Relaxed point defects in BiInO4 (P2/c)

Each is one defect in a periodic cell, named by the atoms that it adds and removes. Nearby atoms may have rearranged, and its site needn't be the most stable one. Unless it was free, the lattice is the bulk crystal's, which may come from another functional.

One O vacancy (Bi16In16O63, charge +2), loosely relaxed in r2SCAN+rVV10:
95
Lattice="9.8781 -5.8443 -0.0953 -9.8781 -5.8443 0.0953 0.1996 -5.8443 -10.7473" pbc="T T T"
O 4.025 -12.153 -10.503
O -0.962 -12.239 -10.39
O 3.854 -9.306 -10.38
O -1.003 -6.517 -10.447
O -1.09 -15.168 -10.34
O -5.915 -12.226 -10.333
O -1.153 -9.373 -10.313
O -6.248 -9.398 -10.102
Bi -0.006 -16.671 -9.509
In 2.744 -13.381 -9.47
Bi 5.152 -10.608 -9.47
In -2.283 -13.544 -9.351
Bi 0.165 -10.654 -9.403
In -2.349 -7.799 -9.378
In 2.646 -7.732 -9.439
Bi -4.789 -10.654 -9.35
O 6.192 -12.273 -8.52
O 1.46 -9.33 -8.49
O 6.461 -9.338 -8.54
O 1.255 -12.302 -8.449
O -3.674 -12.247 -8.381
O -3.536 -9.333 -8.396
O 1.329 -6.272 -8.438
O 3.899 -11.174 -7.806
O -1.017 -14.137 -7.695
O -1.028 -11.173 -7.695
O -1.143 -8.204 -7.653
O 3.77 -8.202 -7.691
O -1.055 -5.346 -7.718
O -5.984 -11.144 -7.636
O -6.218 -8.206 -7.586
In 7.546 -9.804 -6.774
Bi 5.048 -6.893 -6.755
Bi 0.119 -12.726 -6.688
In -2.335 -9.801 -6.688
In 2.613 -9.807 -6.742
Bi -4.839 -6.889 -6.684
Bi 0.125 -6.9 -6.694
In -7.154 -9.838 -6.497
O 1.455 -14.069 -5.863
O 6.398 -8.168 -5.892
O 1.239 -11.118 -5.752
O 6.151 -11.117 -5.822
O -3.516 -8.172 -5.782
O 1.451 -8.172 -5.804
O 1.202 -5.228 -5.805
O -3.705 -11.121 -5.717
O 3.855 -6.336 -5.061
O -1.051 -12.23 -4.985
O -1.197 -9.3 -4.957
O 3.754 -9.299 -5.006
O -6.023 -6.366 -4.981
O -1.059 -6.366 -5.012
O -1.18 -3.472 -4.965
O -6.061 -9.261 -4.848
Bi 5.003 -10.648 -4.076
In 7.489 -7.755 -4.121
Bi -4.819 -10.639 -3.975
Bi 0.079 -10.612 -4.023
In -7.324 -7.72 -3.963
In -2.394 -7.704 -4.015
In 2.575 -7.733 -4.03
Bi 0.073 -4.795 -4.011
O 6.295 -9.329 -3.174
O 1.211 -12.234 -3.092
O -3.557 -9.304 -3.086
O 1.381 -9.324 -3.088
O 1.218 -6.39 -3.054
O 6.18 -6.395 -3.131
O 1.384 -3.486 -3.121
O -3.744 -6.388 -3.01
O 3.885 -5.279 -2.373
O -1.078 -11.141 -2.303
O -1.239 -8.202 -2.271
O -1.086 -5.303 -2.302
O -1.288 -2.392 -2.273
O -6.225 -8.181 -2.192
O 3.641 -8.163 -2.237
O -6.031 -5.27 -2.24
In -2.451 -9.779 -1.36
Bi 5.018 -6.875 -1.421
In 2.514 -3.976 -1.365
Bi 0.04 -1.109 -1.421
In 2.492 -9.794 -1.324
Bi -4.916 -6.894 -1.285
Bi 0.044 -6.903 -1.328
In -2.466 -3.99 -1.329
O 1.114 -11.173 -0.378
O -3.606 -8.199 -0.364
O 6.151 -5.294 -0.425
O -3.709 -2.425 -0.358
O 1.289 -2.387 -0.416
O 1.278 -8.233 -0.3
O -3.807 -5.296 -0.308
O 1.188 -5.326 -0.344

One O vacancy (Bi16In16O63, charge +1, atomic moments summing to 0.9 μB), loosely relaxed in r2SCAN+rVV10:
95
Lattice="9.8781 -5.8443 -0.0953 -9.8781 -5.8443 0.0953 0.1996 -5.8443 -10.7473" pbc="T T T"
O 4.015 -12.159 -10.495
O -1.157 -15.129 -10.373
O -0.978 -12.217 -10.388
O 3.844 -9.311 -10.378
O -0.936 -6.412 -10.377
O -5.901 -12.23 -10.318
O -1.139 -9.345 -10.31
O -6.254 -9.405 -10.104
In 2.732 -13.395 -9.473
Bi 5.145 -10.608 -9.465
Bi 0.115 -16.502 -9.444
In -2.291 -13.556 -9.366
Bi -4.779 -10.645 -9.352
Bi 0.164 -10.649 -9.404
In -2.294 -7.734 -9.377
In 2.638 -7.732 -9.434
O 1.245 -12.315 -8.461
O 6.18 -12.274 -8.521
O 1.471 -9.351 -8.486
O 6.452 -9.342 -8.531
O -3.662 -12.245 -8.386
O -3.514 -9.318 -8.426
O 1.351 -6.349 -8.403
O 3.89 -11.176 -7.798
O -1.015 -14.148 -7.704
O -1.032 -11.181 -7.7
O -1.14 -8.235 -7.651
O 3.786 -8.218 -7.69
O -1.06 -5.378 -7.694
O -5.964 -11.14 -7.631
O -6.22 -8.214 -7.59
In 7.563 -9.829 -6.78
Bi 5.06 -6.902 -6.761
Bi 0.114 -12.734 -6.699
In -2.341 -9.805 -6.704
In 2.609 -9.805 -6.732
Bi -4.848 -6.893 -6.687
Bi 0.13 -6.903 -6.72
In -7.168 -9.848 -6.512
O 1.452 -14.073 -5.873
O 6.42 -8.171 -5.897
O 1.231 -11.126 -5.76
O 6.148 -11.123 -5.825
O -3.52 -8.176 -5.791
O 1.443 -8.183 -5.795
O 1.213 -5.239 -5.793
O -3.709 -11.121 -5.723
O 3.863 -6.355 -5.059
O -1.06 -12.239 -4.999
O -1.213 -9.323 -4.96
O 3.757 -9.305 -4.999
O -6.025 -6.375 -4.978
O -1.042 -6.392 -5.003
O -1.186 -3.489 -4.951
O -6.074 -9.273 -4.854
Bi 5.012 -10.653 -4.079
In 7.503 -7.762 -4.11
Bi -4.826 -10.647 -3.98
Bi 0.072 -10.628 -4.022
In -7.342 -7.725 -3.966
In -2.397 -7.713 -4.026
In 2.563 -7.737 -4.031
Bi 0.077 -4.816 -4.015
O 6.3 -9.332 -3.168
O 1.179 -12.257 -3.103
O -3.564 -9.311 -3.09
O 1.38 -9.334 -3.099
O 6.168 -6.405 -3.139
O 1.386 -3.504 -3.132
O -3.751 -6.398 -3.021
O 1.216 -6.401 -3.04
O 3.88 -5.277 -2.371
O -1.094 -11.131 -2.312
O -1.246 -8.195 -2.288
O -6.035 -5.269 -2.254
O -1.086 -5.292 -2.295
O -6.24 -8.177 -2.197
O 3.639 -8.163 -2.234
O -1.288 -2.357 -2.242
In -2.455 -9.776 -1.356
Bi 5.014 -6.871 -1.416
In 2.5 -3.972 -1.366
Bi 0.036 -1.064 -1.367
In 2.488 -9.798 -1.334
Bi -4.933 -6.884 -1.29
Bi 0.024 -6.906 -1.322
In -2.454 -3.967 -1.317
O 1.156 -11.182 -0.412
O -3.628 -8.181 -0.383
O 6.134 -5.29 -0.429
O 1.291 -2.393 -0.417
O 1.264 -8.238 -0.303
O -3.819 -5.271 -0.329
O 1.181 -5.33 -0.346
O -3.684 -2.393 -0.346

One Bi vacancy (Bi15In16O64, charge -5), loosely relaxed in r2SCAN+rVV10:
95
Lattice="9.8781 -5.8443 -0.0953 -9.8781 -5.8443 0.0953 0.1996 -5.8443 -10.7473" pbc="T T T"
O 8.649 -12.021 -10.779
O -0.866 -14.64 -10.624
O 3.928 -12.223 -10.429
O -1.082 -12.015 -10.277
O 3.743 -9.306 -10.32
O -1.108 -9.157 -10.313
O -5.734 -12.301 -10.241
O -6.139 -9.41 -10.182
Bi 5.043 -10.618 -9.453
In 2.499 -7.469 -9.481
In -2.237 -13.6 -9.387
In 2.586 -13.602 -9.423
Bi -4.692 -10.618 -9.357
Bi 0.176 -10.493 -9.405
In -2.149 -7.469 -9.334
O 6.097 -12.29 -8.563
O 6.488 -9.407 -8.626
O 1.431 -12.019 -8.534
O -3.39 -9.305 -8.492
O 1.461 -9.158 -8.497
O -3.572 -12.216 -8.376
O 1.218 -14.644 -8.185
O 1.582 -6.178 -8.127
O 3.815 -8.151 -7.754
O -0.876 -11.143 -7.679
O 3.976 -11.039 -7.661
O -1.077 -8.265 -7.674
O -1.232 -5.538 -7.689
O -5.794 -11.006 -7.563
O -1.359 -13.922 -7.498
O -6.178 -8.136 -7.521
Bi 0.342 -12.915 -6.919
In -2.292 -9.864 -6.765
In 7.614 -9.883 -6.825
In 2.571 -9.692 -6.772
Bi 5.093 -6.896 -6.77
Bi 0.135 -6.795 -6.784
In -7.454 -9.889 -6.749
Bi -4.832 -6.891 -6.655
O 1.35 -11.198 -5.857
O 6.181 -11.157 -5.804
O 6.319 -8.282 -5.847
O -3.507 -8.246 -5.821
O 1.374 -8.18 -5.768
O -3.62 -11.203 -5.672
O 1.219 -5.29 -5.609
O -8.494 -8.282 -5.538
O -0.94 -12.36 -5.139
O -1.222 -9.453 -4.996
O 3.703 -9.348 -4.982
O -1.038 -6.486 -4.965
O 3.903 -6.466 -5.031
O -6.163 -9.411 -4.932
O -5.966 -6.46 -4.894
O -1.245 -3.622 -4.894
Bi 0.131 -10.775 -4.166
In 7.558 -7.747 -4.169
Bi 5.015 -10.65 -4.08
In -2.407 -7.832 -4.067
Bi -4.865 -10.687 -3.985
In 2.47 -7.744 -3.99
In -7.323 -7.832 -3.905
Bi 0.021 -4.933 -3.896
O 1.404 -9.47 -3.17
O 6.331 -9.352 -3.179
O 1.186 -12.332 -3.1
O -3.761 -6.458 -3.075
O 6.125 -6.464 -3.128
O 1.376 -3.612 -3.069
O -3.561 -9.415 -3.037
O 1.089 -6.518 -2.921
O -1.06 -11.125 -2.444
O -1.24 -8.273 -2.429
O 3.77 -5.356 -2.389
O 3.704 -8.276 -2.308
O -6.028 -5.31 -2.258
O -1.228 -2.328 -2.291
O -1.196 -5.35 -2.201
O -6.23 -8.237 -2.143
Bi 4.935 -6.894 -1.387
In 2.416 -9.882 -1.332
Bi -4.895 -6.89 -1.314
In 2.442 -4.016 -1.298
In -2.42 -3.844 -1.29
Bi 0.019 -0.949 -1.278
In -2.275 -9.881 -1.218
Bi -0.193 -7.068 -1.144
O 1.503 -8.082 -0.56
O 5.943 -5.157 -0.502
O 6.21 -8.151 -0.402
O -3.555 -8.138 -0.443
O 1.032 -5.301 -0.379
O -3.825 -5.192 -0.402
O 1.216 -2.429 -0.384
O -8.476 -5.552 -0.274

One Bi vacancy (Bi15In16O64, charge -4, atomic moments summing to 0.8 μB), loosely relaxed in r2SCAN+rVV10:
95
Lattice="9.8781 -5.8443 -0.0953 -9.8781 -5.8443 0.0953 0.1996 -5.8443 -10.7473" pbc="T T T"
O 8.64 -12.099 -10.748
O -1.033 -15.118 -10.394
O 3.899 -12.241 -10.419
O -5.76 -12.266 -10.28
O -0.92 -12.262 -10.302
O -1.141 -9.277 -10.323
O 3.766 -9.292 -10.311
O -6.133 -9.378 -10.224
In 2.531 -7.52 -9.461
In -2.299 -13.623 -9.384
In 2.57 -13.616 -9.42
Bi -4.715 -10.604 -9.367
Bi 5.029 -10.639 -9.433
Bi 0.165 -10.548 -9.387
In -2.198 -7.564 -9.363
O 6.118 -12.289 -8.552
O 6.416 -9.386 -8.581
O 1.433 -12.028 -8.507
O -3.419 -9.299 -8.464
O 1.467 -9.213 -8.525
O -3.599 -12.211 -8.398
O 1.207 -14.646 -8.17
O 1.524 -6.215 -8.214
O -0.917 -11.168 -7.69
O -1.083 -8.275 -7.693
O 3.797 -8.152 -7.733
O -1.223 -5.498 -7.659
O 3.972 -11.072 -7.649
O -5.825 -11.018 -7.585
O -1.381 -13.92 -7.521
O -6.153 -8.151 -7.533
Bi 0.315 -12.935 -6.909
In 7.581 -9.86 -6.827
In 2.561 -9.717 -6.785
Bi 5.09 -6.885 -6.782
Bi 0.132 -6.792 -6.826
In -7.412 -9.837 -6.733
In -2.281 -9.835 -6.735
Bi -4.8 -6.907 -6.65
O 1.337 -11.211 -5.864
O 6.19 -11.15 -5.795
O 6.316 -8.251 -5.837
O -3.458 -8.214 -5.776
O 1.361 -8.186 -5.81
O -3.63 -11.174 -5.682
O 1.266 -5.288 -5.667
O -8.507 -8.282 -5.513
O -0.952 -12.34 -5.148
O -1.21 -9.427 -4.95
O 3.693 -9.369 -4.992
O 3.918 -6.458 -5.032
O -6.146 -9.388 -4.929
O -5.944 -6.459 -4.897
O -0.976 -6.48 -4.926
O -1.255 -3.565 -4.92
Bi 0.139 -10.779 -4.164
In 7.549 -7.704 -4.157
Bi 5.023 -10.649 -4.088
In 2.489 -7.765 -4.066
Bi -4.864 -10.68 -3.986
In -2.338 -7.815 -3.995
Bi 0.07 -4.834 -4.001
In -7.301 -7.791 -3.907
O 1.36 -9.416 -3.18
O 6.317 -9.321 -3.195
O 1.207 -12.3 -3.093
O 6.124 -6.434 -3.099
O 1.402 -3.567 -3.08
O -3.547 -9.396 -3.046
O -3.713 -6.433 -3.049
O 1.182 -6.435 -3.02
O -1.078 -11.132 -2.457
O 3.794 -5.309 -2.369
O 3.636 -8.241 -2.307
O -1.125 -5.27 -2.273
O -1.223 -2.307 -2.293
O -6.187 -8.195 -2.151
O -1.289 -8.208 -2.178
O -5.986 -5.277 -2.243
In 2.396 -9.868 -1.361
Bi 4.898 -6.903 -1.382
In -2.385 -9.96 -1.283
Bi -4.854 -6.871 -1.301
Bi -0.011 -6.861 -1.311
In 2.486 -3.936 -1.31
In -2.432 -3.834 -1.338
Bi 0.02 -0.927 -1.264
O 1.361 -8.145 -0.499
O 5.924 -5.221 -0.466
O -3.595 -8.209 -0.406
O 6.18 -8.189 -0.425
O -3.742 -5.237 -0.357
O 1.085 -5.24 -0.386
O 1.238 -2.394 -0.396
O -8.538 -5.477 -0.282

One In vacancy (Bi16In15O64, charge -3), loosely relaxed in r2SCAN+rVV10:
95
Lattice="9.8781 -5.8443 -0.0953 -9.8781 -5.8443 0.0953 0.1996 -5.8443 -10.7473" pbc="T T T"
O 3.969 -12.19 -10.459
O -0.976 -12.249 -10.384
O 3.834 -9.309 -10.355
O -1.17 -15.194 -10.327
O -5.904 -12.232 -10.312
O -1.083 -9.352 -10.298
O -5.957 -9.27 -10.289
O -0.923 -6.395 -10.345
Bi 5.087 -10.703 -9.465
Bi 0.194 -16.43 -9.41
In -2.317 -13.586 -9.395
Bi 0.196 -10.699 -9.392
Bi -4.785 -10.584 -9.356
In -2.274 -7.741 -9.371
In 2.644 -7.733 -9.429
O 6.375 -9.356 -8.565
O 1.393 -15.125 -8.499
O 6.261 -12.25 -8.476
O 1.455 -9.309 -8.505
O 1.309 -6.39 -8.455
O -3.672 -12.241 -8.423
O 1.314 -12.188 -8.403
O -3.412 -9.356 -8.443
O -1.04 -11.125 -7.671
O 4.025 -11.05 -7.656
O 3.738 -8.165 -7.655
O -1.008 -5.287 -7.69
O -1.24 -14.022 -7.608
O -5.929 -11.117 -7.62
O -6.061 -8.21 -7.629
O -1.153 -8.176 -7.606
Bi 0.141 -12.734 -6.777
In 2.572 -9.805 -6.764
In 7.494 -9.823 -6.804
Bi 5.065 -6.874 -6.783
In -2.336 -9.784 -6.673
In -7.291 -9.7 -6.744
Bi -4.851 -6.931 -6.694
Bi 0.147 -6.851 -6.738
O 6.332 -8.208 -5.852
O 1.384 -14.041 -5.785
O 6.192 -11.18 -5.782
O 1.408 -8.192 -5.81
O 1.258 -5.249 -5.78
O -3.682 -11.148 -5.696
O 1.254 -11.129 -5.744
O -3.497 -8.192 -5.745
O -1.024 -12.28 -5.006
O 3.713 -9.357 -4.999
O -1.026 -6.419 -5.005
O 3.896 -6.434 -5.048
O -6.167 -9.364 -4.914
O -1.21 -9.362 -4.918
O -5.994 -6.422 -4.922
O -1.242 -3.534 -4.94
Bi 5.002 -10.668 -4.079
In 2.544 -7.764 -4.057
In 7.483 -7.748 -4.104
Bi -4.884 -10.676 -3.984
Bi 0.091 -10.678 -4.03
In -7.336 -7.766 -3.961
In -2.394 -7.73 -4.008
Bi 0.083 -4.825 -4.032
O 6.338 -9.386 -3.177
O 1.186 -12.283 -3.067
O -3.574 -9.367 -3.102
O 1.383 -9.371 -3.106
O 1.197 -6.426 -3.096
O 6.106 -6.438 -3.108
O 1.38 -3.519 -3.116
O -3.769 -6.422 -3.015
O 3.835 -5.284 -2.363
O -1.109 -11.149 -2.318
O -1.302 -8.19 -2.265
O 3.697 -8.196 -2.328
O -1.104 -5.338 -2.328
O -1.249 -2.363 -2.258
O -6.206 -8.19 -2.204
O -6.048 -5.25 -2.237
In -2.458 -9.786 -1.341
In 2.5 -9.702 -1.271
Bi -4.939 -6.852 -1.279
Bi 0.059 -6.935 -1.32
Bi 4.944 -6.894 -1.335
In -2.408 -3.982 -1.306
In 2.512 -3.962 -1.345
Bi 0.021 -1.032 -1.329
O 6.326 -8.181 -0.505
O 1.06 -5.206 -0.454
O 1.343 -2.325 -0.452
O 1.139 -11.12 -0.397
O -3.648 -8.183 -0.406
O 1.265 -8.217 -0.384
O 6.127 -5.285 -0.437
O -3.778 -5.294 -0.323

One In vacancy (Bi16In15O64, charge -2, atomic moments summing to 0.8 μB), loosely relaxed in r2SCAN+rVV10:
95
Lattice="9.8781 -5.8443 -0.0953 -9.8781 -5.8443 0.0953 0.1996 -5.8443 -10.7473" pbc="T T T"
O 3.972 -12.186 -10.464
O -0.977 -12.25 -10.383
O 3.838 -9.304 -10.361
O -0.925 -6.41 -10.354
O -1.145 -15.189 -10.338
O -5.91 -12.223 -10.314
O -1.096 -9.358 -10.294
O -5.959 -9.272 -10.271
Bi 5.088 -10.696 -9.47
Bi 0.179 -16.46 -9.418
In -2.307 -13.594 -9.392
Bi 0.197 -10.696 -9.393
In -2.281 -7.746 -9.375
In 2.643 -7.737 -9.429
Bi -4.764 -10.626 -9.343
O 6.384 -9.363 -8.565
O 1.391 -15.127 -8.506
O 6.26 -12.251 -8.479
O 1.453 -9.308 -8.501
O -3.666 -12.26 -8.409
O 1.312 -12.187 -8.397
O -3.452 -9.34 -8.423
O 1.315 -6.382 -8.45
O -1.049 -11.124 -7.679
O 4.018 -11.062 -7.66
O -6.074 -8.2 -7.668
O 3.74 -8.166 -7.655
O -1.002 -5.288 -7.693
O -1.214 -14.037 -7.615
O -5.927 -11.114 -7.62
O -1.161 -8.177 -7.609
Bi 0.134 -12.721 -6.771
In 2.573 -9.805 -6.76
In 7.503 -9.82 -6.8
Bi 5.064 -6.885 -6.768
In -2.337 -9.785 -6.668
In -7.295 -9.725 -6.732
Bi -4.831 -6.911 -6.691
Bi 0.146 -6.862 -6.733
O 1.404 -14.036 -5.812
O 6.2 -11.174 -5.776
O 1.407 -8.195 -5.804
O 6.339 -8.211 -5.85
O 1.254 -5.255 -5.778
O -3.685 -11.149 -5.698
O 1.253 -11.126 -5.739
O -3.51 -8.194 -5.746
O -1.025 -12.274 -5.005
O 3.715 -9.354 -4.995
O -1.029 -6.415 -5.007
O 3.891 -6.429 -5.044
O -6.16 -9.354 -4.929
O -1.212 -9.354 -4.918
O -5.992 -6.422 -4.936
O -1.231 -3.525 -4.943
Bi 5.005 -10.663 -4.078
In 2.544 -7.762 -4.052
In 7.485 -7.747 -4.103
Bi -4.883 -10.668 -3.988
Bi 0.088 -10.67 -4.028
In -7.336 -7.764 -3.967
In -2.393 -7.724 -4.007
Bi 0.081 -4.822 -4.03
O 6.331 -9.377 -3.172
O 1.192 -12.276 -3.071
O -3.574 -9.36 -3.103
O 1.375 -9.361 -3.1
O 1.198 -6.424 -3.087
O 6.108 -6.433 -3.11
O 1.38 -3.515 -3.123
O -3.769 -6.418 -3.013
O 3.836 -5.28 -2.37
O -1.105 -11.15 -2.316
O -1.293 -8.191 -2.264
O 3.684 -8.194 -2.304
O -1.111 -5.335 -2.332
O -1.254 -2.365 -2.257
O -6.207 -8.192 -2.211
O -6.046 -5.251 -2.233
In -2.456 -9.786 -1.346
In 2.49 -9.715 -1.284
Bi -4.94 -6.864 -1.283
Bi 0.05 -6.92 -1.322
Bi 4.951 -6.879 -1.342
In -2.412 -3.98 -1.309
In 2.51 -3.962 -1.349
Bi 0.025 -1.04 -1.34
O 6.299 -8.197 -0.495
O 1.065 -5.214 -0.451
O 1.34 -2.327 -0.451
O 1.141 -11.12 -0.393
O -3.642 -8.183 -0.403
O 1.273 -8.211 -0.368
O 6.138 -5.284 -0.433
O -3.785 -5.293 -0.319

One interstitial Bi atom (Bi17In16O64, charge +5), loosely relaxed in r2SCAN+rVV10:
97
Lattice="9.8781 -5.8443 -0.0953 -9.8781 -5.8443 0.0953 0.1996 -5.8443 -10.7473" pbc="T T T"
O 3.862 -15.033 -10.519
O 8.919 -12.157 -10.512
O 3.914 -12.075 -10.368
O 3.906 -9.19 -10.418
O -1.042 -15.092 -10.311
O -5.923 -12.158 -10.265
O -0.99 -12.152 -10.345
O -1.123 -9.262 -10.336
In 2.605 -13.54 -9.486
Bi 0.181 -16.462 -9.414
Bi -4.761 -10.49 -9.443
Bi 0.181 -10.544 -9.413
Bi 5.127 -10.489 -9.385
In -2.266 -7.681 -9.431
In 2.635 -7.68 -9.397
In -2.238 -13.544 -9.342
O 6.272 -12.17 -8.578
O 1.42 -15.101 -8.529
O 1.338 -12.161 -8.492
O -3.563 -12.088 -8.473
O 1.506 -9.275 -8.501
O -3.525 -9.204 -8.417
O 6.396 -9.203 -8.41
O 1.315 -6.32 -8.42
O -5.96 -11.051 -7.722
O -0.948 -11.062 -7.714
O 4.006 -11.118 -7.707
O -0.964 -5.207 -7.65
O -6.163 -8.219 -7.65
O 3.813 -8.178 -7.644
O -1.207 -8.142 -7.65
O -1.242 -13.951 -7.523
Bi 5.096 -6.741 -6.987
Bi 0.207 -12.684 -6.81
In 2.613 -9.826 -6.779
Bi -4.738 -7.01 -6.842
Bi 0.09 -6.854 -6.755
In -7.39 -9.808 -6.707
In -2.321 -9.795 -6.712
In 7.536 -9.8 -6.727
O 1.412 -8.228 -5.915
O 1.292 -14.113 -5.796
O 1.363 -11.167 -5.736
O -3.776 -11.104 -5.721
O -3.581 -8.289 -5.689
O 6.337 -8.043 -5.735
O -3.667 -5.421 -5.726
O 1.317 -5.398 -5.632
O -1.054 -12.013 -5.214
O -6.021 -6.668 -5.106
O 8.588 -9.284 -4.971
O -1.092 -9.25 -5.036
O 3.917 -6.621 -4.999
O -1.002 -6.392 -4.968
O 3.818 -9.629 -4.902
O -6.337 -9.487 -4.891
Bi 0.133 -10.591 -4.086
Bi 5.031 -8.167 -4.09
In 2.065 -7.481 -4.139
Bi -4.858 -10.493 -3.988
In -7.421 -7.799 -3.971
In -2.29 -7.789 -4.014
In 7.997 -7.464 -4.025
Bi -4.861 -5.39 -3.991
Bi 0.03 -4.75 -3.994
O 6.227 -9.638 -3.271
O 1.469 -9.302 -3.204
O 6.131 -6.619 -3.173
O 1.14 -12.261 -3.134
O -3.355 -9.502 -3.112
O 1.274 -3.426 -3.049
O -3.703 -6.675 -2.882
O 1.202 -6.188 -2.878
O -1.153 -11.248 -2.451
O 3.713 -8.05 -2.448
O 3.929 -5.273 -2.364
O -6.127 -8.301 -2.298
O -1.129 -8.272 -2.288
O -6.063 -5.438 -2.263
O -1.204 -5.329 -2.347
O -1.249 -2.385 -2.157
In 2.513 -9.803 -1.439
In 2.488 -3.956 -1.36
In -2.324 -9.813 -1.28
Bi -0.048 -6.844 -1.269
In -2.445 -3.986 -1.298
Bi 0.076 -1.012 -1.323
Bi 4.945 -6.747 -1.188
Bi -4.98 -7.015 -1.142
O 1.409 -8.104 -0.56
O 6.229 -8.181 -0.53
O 1.126 -11.05 -0.433
O -3.85 -5.27 -0.38
O 1.105 -5.219 -0.368
O 6.117 -5.202 -0.366
O 1.377 -2.297 -0.432
O -3.548 -8.218 -0.339

One interstitial In atom (Bi16In17O64, charge +3), loosely relaxed in r2SCAN+rVV10:
97
Lattice="9.8781 -5.8443 -0.0953 -9.8781 -5.8443 0.0953 0.1996 -5.8443 -10.7473" pbc="T T T"
O 3.859 -15.089 -10.468
O 3.923 -12.137 -10.377
O 3.881 -9.247 -10.39
O -0.96 -6.36 -10.405
O -1.072 -15.149 -10.321
O -5.921 -12.205 -10.266
O -0.976 -12.204 -10.341
O -1.136 -9.316 -10.35
In 2.616 -13.574 -9.461
Bi 0.176 -16.493 -9.41
In -2.253 -13.581 -9.357
Bi -4.763 -10.557 -9.412
Bi 0.179 -10.582 -9.413
Bi 5.122 -10.554 -9.401
In -2.276 -7.727 -9.43
In 2.637 -7.72 -9.384
O 6.254 -12.225 -8.569
O 1.447 -15.159 -8.517
O -3.586 -12.16 -8.458
O 1.329 -12.203 -8.485
O 1.511 -9.327 -8.485
O -3.5 -9.269 -8.432
O 6.403 -9.264 -8.448
O 1.304 -6.365 -8.42
O -5.945 -11.103 -7.692
O -0.96 -11.104 -7.711
O 3.985 -11.147 -7.714
O -1.179 -8.177 -7.661
O -0.984 -5.241 -7.657
O -1.202 -14.003 -7.57
O -6.137 -8.239 -7.631
O 3.816 -8.202 -7.64
Bi 5.111 -6.798 -6.911
Bi 0.194 -12.717 -6.796
Bi -4.757 -6.994 -6.794
In -7.35 -9.832 -6.68
In -2.312 -9.809 -6.712
In 2.636 -9.831 -6.738
In 7.523 -9.795 -6.724
Bi 0.09 -6.871 -6.738
O 1.408 -8.232 -5.881
O 1.351 -14.104 -5.811
O 6.36 -8.087 -5.752
O 1.328 -11.172 -5.747
O -3.733 -11.11 -5.73
O -3.536 -8.269 -5.732
O -3.691 -5.392 -5.736
O 1.288 -5.381 -5.663
O -1.051 -12.096 -5.167
O -6.008 -6.637 -5.062
O -1.125 -9.298 -5.003
O 3.927 -6.563 -5.018
O -1.043 -6.409 -4.978
O 3.748 -9.577 -4.872
O -6.25 -9.461 -4.896
O -1.211 -3.458 -4.921
Bi 0.113 -10.641 -4.072
In 5.034 -8.147 -4.082
In 2.195 -7.609 -4.096
In 7.869 -7.568 -4.062
Bi -4.864 -10.624 -3.988
In -7.389 -7.826 -3.967
In -2.336 -7.812 -4.006
Bi -4.876 -5.277 -3.987
Bi 0.038 -4.803 -3.995
O 6.279 -9.607 -3.291
O 1.151 -12.295 -3.125
O -3.456 -9.477 -3.097
O 1.383 -9.329 -3.138
O 6.115 -6.557 -3.141
O 1.307 -3.487 -3.071
O -3.746 -6.651 -2.925
O 1.177 -6.297 -2.937
O -1.145 -11.244 -2.418
O 3.692 -8.101 -2.41
O -1.197 -8.269 -2.267
O -1.182 -5.344 -2.327
O 3.88 -5.279 -2.348
O -6.184 -8.278 -2.243
O -6.063 -5.415 -2.243
O -1.249 -2.398 -2.193
In 2.522 -9.8 -1.42
In -2.375 -9.838 -1.301
Bi -0.04 -6.884 -1.28
Bi 4.923 -6.799 -1.25
In -2.48 -3.99 -1.336
In 2.48 -3.967 -1.345
Bi 0.062 -1.035 -1.329
Bi -4.97 -7 -1.178
O 1.365 -8.16 -0.501
O 6.228 -8.198 -0.528
O 1.13 -11.085 -0.421
O -3.84 -5.298 -0.364
O 1.11 -5.259 -0.375
O 6.095 -5.25 -0.381
O 1.337 -2.335 -0.406
O -3.579 -8.236 -0.348
